Relaxed structures: amorphous Y82Zr11Mg7 oxide

A learned potential made each cell by melting and quenching, and DFT then relaxed it at 0 K.

A cell of the glass, with its volume free (Mg2O60Y32Zr5), relaxed in r2SCAN+rVV10:
99
Lattice="11.2512 0 0 0 11.2512 0 0 0 11.2512" pbc="T T T"
O 7.694 3.729 0.119
O 0.371 6.997 0.234
Y 2.817 11.111 0.208
O 8.851 6.951 0.263
O 9.79 11.044 0.415
O 2.266 4.981 0.562
Mg 7.08 7.794 0.609
Y 10.329 8.789 0.646
Y 6.004 10.793 0.679
O 1.645 1.547 1.093
Y 4.263 6.607 1.144
Y 8.647 1.863 1.18
Zr 6.15 4.057 1.402
O 5.078 2.271 1.617
O 5.529 8.599 1.568
O 10.079 4.872 1.821
Y 3.015 3.287 1.859
O 6.573 6.097 1.927
O 3.998 10.773 1.956
Y 0.837 5.788 2.191
O 2.579 7.276 2.305
O 8.372 8.724 2.306
O 4.483 4.816 2.61
Y 8.748 6.388 2.581
O 6.85 11.019 2.727
O 9.774 1.298 2.937
O 7.565 3.35 2.879
Y 0.661 1.49 3.045
O 10.706 7.28 3.143
Y 2.915 9.193 3.149
O 1.221 3.81 3.18
Zr 6.577 8.904 3.343
O 1.09 10.509 3.271
Y 4.771 0.931 3.572
O 3.053 2.167 3.844
Y 9.066 10.776 3.916
Y 5.407 5.884 4.306
O 4.818 8.086 4.269
O 7.41 7.208 4.364
Zr 7.836 2.93 4.814
O 3.56 10.694 4.776
O 7.189 9.938 5.073
O 6.078 1.873 5.249
Y 11.234 7.579 5.173
O 0.504 1.436 5.29
Y 1.826 3.436 5.335
O 8.644 1.106 5.445
O 2.053 8.309 5.395
O 10.368 9.664 5.442
O 6.645 4.493 5.486
Y 1.284 10.678 5.482
O 3.768 4.955 5.635
O 0.88 5.56 5.824
Y 4.063 9.095 6.141
Y 8.109 8.291 6.249
O 9.065 3.76 6.311
Y 4.989 3.324 6.638
O 9.781 7.019 6.748
Y 6.936 0.3 6.794
Y 2.618 6.426 6.881
Y 10.19 1.693 6.984
O 3.055 2.407 7.105
Mg 7.624 5.146 7.17
O 0.453 3.215 7.337
O 2.281 10.243 7.445
O 5.174 10.357 7.387
Y 10.666 5.143 7.528
O 7.041 6.996 7.562
O 4.37 7.504 7.763
O 7.702 9.686 7.986
O 5.613 1.71 8.096
Y 3.723 0.533 8.248
O 8.33 1.366 8.229
O 6.081 4.402 8.261
O 1.138 7.223 8.416
O 10.825 0.185 8.638
O 3.103 5.081 8.643
Y 0.656 9.405 8.805
Y 1.94 3.253 8.866
O 8.87 5.189 8.89
Y 5.677 9.011 9.055
Zr 5.003 5.858 9.25
Y 8.431 7.335 9.298
Y 7.093 2.689 9.43
O 0.407 4.747 9.586
Y 8.688 10.825 9.646
O 9.957 8.871 9.712
O 2.295 1.305 9.765
Zr 1.706 6.269 10.228
O 6.294 7.084 10.175
O 4.514 10.616 10.16
O 3.561 7.131 10.398
Y 0.144 0.948 10.691
O 7.229 9.432 10.678
O 7.282 1.003 10.873
O 10.072 2.56 10.941
O 1.088 9.955 10.874
O 5.044 4.746 11.019
Y 9.792 4.75 10.955

A cell of the glass, with its volume free (Mg3O59Y32Zr4), relaxed in r2SCAN+rVV10:
98
Lattice="11.0415 0 0 0 11.0415 0 0 0 11.0415" pbc="T T T"
O 1.445 10.327 0.014
O 0.21 1.853 0.192
Y 10.185 10.77 0.236
O 5.327 4.581 0.277
Y 3.389 8.826 0.531
Y 6.895 0.364 0.949
O 4.328 10.83 0.924
Y 2.144 1.456 1.162
Y 9.874 7.222 1.236
O 3.709 6.746 1.335
O 7.312 9.268 1.316
Zr 3.563 4.701 1.409
Y 6.162 7.118 1.59
Y 9.735 2.65 1.832
O 8.894 0.654 1.913
O 7.737 3.708 1.869
O 3.772 2.748 2.05
O 10.041 5.112 1.971
O 1.954 8.547 2.11
O 10.229 9.251 2.121
Y 5.878 2.909 2.534
O 0.778 2.758 2.71
O 5.582 5.249 2.923
O 8.114 7.175 2.947
O 4.921 8.413 2.894
O 6.28 0.775 3.032
O 2.4 5.221 2.972
Zr 2.88 7.201 3.248
O 2.149 0.311 3.293
Y 8.398 9.528 3.303
Y 4.333 10.622 3.272
Y 0.406 4.839 3.62
Y 0.734 9.589 3.623
Y 8.063 5.058 3.659
O 0.921 7.151 4.124
O 9.57 3.383 4.236
O 3.14 8.912 4.549
O 10.233 0.285 4.554
O 6.661 3.325 4.566
Y 0.992 1.797 4.702
Mg 5.217 4.822 4.792
Y 5.219 7.812 5.03
O 9.77 8.781 5.03
Y 8.295 1.837 5.068
O 3.764 6.167 5.085
O 7.021 9.066 5.191
O 4.828 0.138 5.408
O 1.135 3.946 5.482
O 6.714 5.943 5.62
O 9.863 5.961 5.699
Zr 0.242 7.51 6.013
O 0.952 9.557 6.103
Y 8.232 7.518 6.158
Mg 4.488 1.859 6.317
O 2.555 1.417 6.362
O 4.669 3.776 6.406
Y 3.039 10.166 6.354
O 10.793 1.669 6.649
Y 2.763 4.891 6.589
Zr 10.18 10.627 6.603
O 8.253 0.206 6.813
Y 10.306 3.932 6.847
O 8.257 2.989 6.877
Mg 6.684 4.181 6.871
O 4.667 8.692 6.895
Y 6.253 10.364 6.934
O 1.357 6.563 7.398
O 10.073 8.327 7.544
O 5.552 1.319 7.9
O 7.389 7.568 8.236
Y 1.462 1.491 8.325
O 1.107 3.787 8.394
O 3.924 5.494 8.528
O 2.696 10.582 8.467
O 10.883 10.958 8.546
O 9.558 4.78 8.74
Y 4.998 7.525 8.714
O 6.646 3.961 8.829
Y 7.692 1.833 8.89
O 5.84 9.818 9.015
Y 9.476 6.851 9.107
Y 1.012 9.27 9.22
Y 4.622 3.544 9.495
Y 2.037 6.004 9.523
O 2.843 7.992 9.62
Y 4.459 0.337 9.698
O 3.051 1.965 9.885
O 8.212 0.008 10.182
Y 7.498 8.921 10.152
Y 10.962 3.925 10.275
O 9.902 8.703 10.39
O 0.081 6.247 10.503
O 6.028 1.858 10.589
O 8.96 2.899 10.573
Y 7.517 4.492 10.77
O 5.476 7.929 10.755
O 2.288 4.373 10.988
O 8.091 6.642 10.997

A cell of the glass, with its volume free (Mg3O59Y32Zr4), relaxed in r2SCAN+rVV10:
98
Lattice="11.2678 0 0 0 11.2678 0 0 0 11.2678" pbc="T T T"
Zr 9.641 2.966 0.13
O 0.558 10.461 0.051
O 4.701 5.91 0.204
Y 6.689 4.693 0.436
O 5.51 0.224 0.455
O 8.542 1.32 0.924
O 3.107 8.892 0.909
Y 2.722 5.205 0.952
O 10.203 7.645 0.984
O 2.699 0.748 1.192
O 8.528 9.676 1.214
Zr 4.817 7.82 1.275
O 8.74 4.418 1.412
Y 10.705 5.656 1.43
O 6.97 6.793 1.574
Y 4.46 1.932 1.66
O 11.087 2.723 1.692
Y 1.738 10.33 1.959
Y 6.846 10.75 2.027
O 3.312 3.634 2.351
O 6.228 3.691 2.527
O 3.848 6.589 2.638
O 1.234 5.53 2.684
O 5.63 9.045 2.702
Y 9.942 8.575 2.968
Y 9.869 1.329 3.065
O 11.057 10.588 3.119
O 5.35 0.724 3.242
Mg 6.95 7.732 3.296
Y 8.006 4.785 3.45
O 9.582 6.249 3.49
O 8.095 0.24 3.679
Y 1.458 3.44 3.654
Y 4.757 4.843 3.677
O 2.521 9.55 3.879
Y 2.217 7.313 4.003
O 8.665 2.912 4.278
O 2.263 1.414 4.437
O 0.187 7.875 4.444
O 8.256 8.707 4.39
Y 6.723 1.804 4.529
O 6.509 6.238 4.465
Y 4.346 10.602 4.7
O 2.98 4.344 4.949
O 11.086 4.093 4.991
O 10.536 0.981 5.231
Y 1.04 10.848 5.217
O 5.518 3.583 5.334
Mg 3.649 2.431 5.496
Y 10.631 6.129 5.457
Y 8.943 10.603 5.56
O 5.59 9.384 5.921
O 5.079 0.998 6.039
O 2.685 7.021 6.043
Y 9.823 2.812 6.244
Y 6.931 7.666 6.199
O 7.829 1.102 6.445
O 2.797 10.636 6.486
O 10.766 9.754 6.631
Y 3.783 5.235 6.852
O 9.022 6.708 7.079
O 8.15 3.912 7.223
O 8.104 9.305 7.233
Y 6.217 2.95 7.309
O 3.531 2.87 7.368
O 5.143 7.083 7.367
Y 3.467 8.719 7.377
Mg 3.771 0.709 7.741
Y 6.573 10.872 7.725
O 10.645 4.412 7.797
Zr 9.927 8.435 7.868
O 0.168 7.213 8.547
O 4.702 10.221 8.482
O 5.508 4.539 8.558
O 5.581 1.496 8.741
Zr 8.874 4.931 8.753
O 3.055 5.438 8.863
Y 0.907 5.177 9.276
Y 5.239 6.562 9.432
O 2.652 8.743 9.393
Y 3.863 3.216 9.482
O 2.945 0.974 9.573
O 7.85 11.128 9.565
O 9.754 8.927 9.804
O 7.549 6.214 9.868
O 7.991 3.418 10.116
O 10.537 1.604 10.21
Y 6.801 1.492 10.49
O 10.258 4.739 10.458
Y 0.795 8.32 10.452
Y 3.926 10.322 10.456
O 2.011 3.588 10.704
O 5.741 8.437 10.818
Y 9.602 10.908 10.841
Y 1.347 1.469 10.903
O 5.278 3.044 11.217
O 1.145 6.309 11.204
Y 8.102 7.938 11.21

A cell of the glass, with its volume free (Mg3O59Y32Zr4), relaxed in r2SCAN+rVV10:
98
Lattice="11.2756 0 0 0 11.2756 0 0 0 11.2756" pbc="T T T"
O 2.761 3.081 0.244
O 9.662 3.204 0.163
Y 7.772 0 0.354
Mg 6.443 8.27 0.361
Y 0.268 9.993 0.626
O 4.477 8.23 0.799
Y 3.764 10.37 0.787
O 5.95 10.289 0.864
O 2.564 6.416 1.052
O 0.709 4.244 1.402
O 9.5 10.242 1.537
Y 1.346 1.988 1.605
Mg 6.752 2.405 1.762
O 4.797 2.392 1.919
Y 3.496 4.378 2.025
O 9.521 6.16 2.011
O 1.869 11.094 1.975
Y 0.646 6.366 2.159
O 7.21 8.143 2.232
Y 7.182 5.869 2.323
O 7.466 0.708 2.41
Y 10.04 3.753 2.493
O 5.059 5.79 2.549
O 0.419 8.614 2.49
O 7.81 3.728 2.739
Y 9.321 8.357 2.727
O 10.815 1.82 2.781
Y 3.776 7.633 2.824
O 4.022 9.903 3.024
Y 6.325 10.095 3.059
Y 9.39 0.346 3.42
O 2.472 2.963 3.453
O 2.735 5.858 3.727
O 11.26 5.058 3.883
Zr 1.679 10.269 3.856
Y 4.252 1.751 4.027
O 8.163 9.882 4.404
O 7.064 5.845 4.519
O 5.21 7.972 4.638
O 11.162 10.761 4.724
O 5.703 0.176 4.81
O 5.168 3.535 4.783
O 9.428 7.615 4.766
O 2.795 0.217 4.936
Y 4.912 5.665 4.935
O 2.363 8.632 4.851
O 8.736 1.557 5.081
Y 7.493 3.515 5.121
Y 1.706 4.365 5.053
Mg 10.167 5.931 5.179
Y 4.272 9.818 5.574
Y 7.272 7.75 5.694
O 9.095 4.581 5.982
Y 10.274 9.149 6.039
Zr 7.285 0.242 6.218
O 0.499 3.177 6.332
Y 10.657 1.368 6.465
O 3.333 5.528 6.571
O 0.257 6.293 6.641
O 6.833 2.116 6.731
O 6.223 9.587 6.731
Y 2.141 7.471 6.843
O 9.219 10.899 6.847
O 6.313 6.288 7.225
O 0.618 8.995 7.496
Y 10.474 4.444 7.624
O 8.868 8.233 7.62
O 3.422 9.534 7.636
O 9.496 2.525 8.139
Y 4.686 5.255 8.332
O 6.966 0.127 8.385
O 0.325 0.732 8.354
Y 5.368 9.908 8.814
Y 7.397 2.207 8.884
Y 8.968 10.178 8.863
Y 1.705 10.419 8.88
O 5.454 3.358 9.004
O 9.361 5.905 9.028
O 1.955 6.928 9.049
Y 7.442 7.091 8.996
Y 11.055 7.456 9.042
O 0.307 3.75 9.428
O 5.073 7.652 9.418
Zr 10.674 1.959 9.901
O 10.77 9.411 9.945
O 4.027 0.144 10.039
O 9.042 0.741 10.043
O 7.371 9.155 10.042
O 3.753 5.346 10.268
Y 4.578 2.235 10.648
Zr 3.387 7.36 10.577
Y 1.605 4.837 10.678
O 2.258 9.254 10.805
O 0.578 0.812 11.114
O 6.701 1.902 11.108
Y 9.418 5.352 11.107
O 0.002 6.499 11.079
O 7.389 6.372 11.179

A cell of the glass, with its volume free (Mg2O60Y32Zr5), relaxed in r2SCAN+rVV10:
99
Lattice="11.2039 0 0 0 11.2039 0 0 0 11.2039" pbc="T T T"
O 9.648 10.342 0.019
O 7.089 4.793 0.12
Y 5.401 10.745 0.075
O 7.18 1.632 0.326
O 10.295 7.669 0.32
O 4.156 1.266 0.608
Y 8.771 3.474 0.576
O 4.364 4.405 0.678
O 2.166 6.03 0.7
Zr 3.391 7.759 0.983
O 1.679 8.808 1.031
Y 0.471 2.036 1.068
O 5.558 7.166 1.19
Y 0.005 5.741 1.317
Zr 9.018 8.911 1.326
O 4.277 9.574 1.507
O 7.201 10.076 1.482
O 9.614 2.008 2.16
O 9.138 4.902 2.243
Y 6.893 5.599 2.25
O 1.014 3.954 2.267
Y 3.21 4.709 2.345
Y 7.145 0.928 2.524
O 7.964 7.632 2.667
Y 5.952 8.764 2.764
O 10.23 9.562 2.814
O 1.171 1.148 2.923
O 6.908 3.182 2.863
Y 3.342 0.527 2.951
O 0.043 6.897 3.007
O 3.132 7.212 3.011
Y 1.199 8.642 3.233
O 3.627 2.739 3.496
O 5.062 5.29 3.497
O 5.5 11.004 3.629
Y 10.403 0.428 3.693
Y 8.909 3.377 3.852
O 8.32 0.918 4.24
O 2.513 10.113 4.184
Y 1.203 3.335 4.344
Y 9.689 7.026 4.373
Y 5.483 3.428 4.584
O 8.02 5.64 4.908
O 10.559 2.404 5.011
Y 3.996 6.592 5.027
O 5.786 8.065 4.974
O 10.819 5.154 5.237
O 0.287 8.035 5.445
Mg 5.57 10.079 5.426
O 2.528 4.867 5.459
O 1.98 1.932 5.84
O 7.688 3.105 5.85
O 10.378 11.092 5.798
Mg 2.477 9.723 6.045
O 5.451 5.264 6.192
Zr 6.973 6.696 6.332
Y 8.447 1.027 6.479
O 5.006 2.391 6.514
O 8.638 7.985 6.561
Y 9.435 4.311 6.662
Y 1.086 6.173 6.699
O 2.843 7.72 6.654
O 6.873 10.747 6.681
O 4.211 10.239 6.806
Zr 0.502 1.119 6.856
Y 10.617 9.255 7.028
Y 3.095 3.201 7.211
O 1.239 10.478 7.371
O 10.216 2.376 7.652
Y 6.362 3.767 7.715
O 7.818 5.478 7.845
Y 5.344 0.588 7.97
O 10.69 5.323 8.046
O 5.896 7.75 7.975
O 9.279 10.669 8.234
O 2.031 4.774 8.315
Y 3.925 8.644 8.324
Y 7.589 9.22 8.278
O 1.647 1.874 8.445
O 7.278 1.944 8.49
O 11.188 8.12 8.844
O 4.297 2.268 9.134
Y 0.172 3.506 9.26
O 5.157 4.756 9.278
Y 9.69 6.632 9.535
O 6.612 10.662 9.526
O 3.842 10.661 9.589
Y 8.613 0.703 9.944
O 7.895 7.817 10.026
Zr 2.741 1.205 10.127
Y 3.098 5.062 10.174
Y 6.126 6.539 10.191
O 3.893 7.336 10.168
O 10.116 2.184 10.585
Y 0.347 9.464 10.624
O 10.253 4.849 10.726
O 1.862 3.083 10.797
Y 5.556 3.024 10.891
O 1.25 0.285 11.065
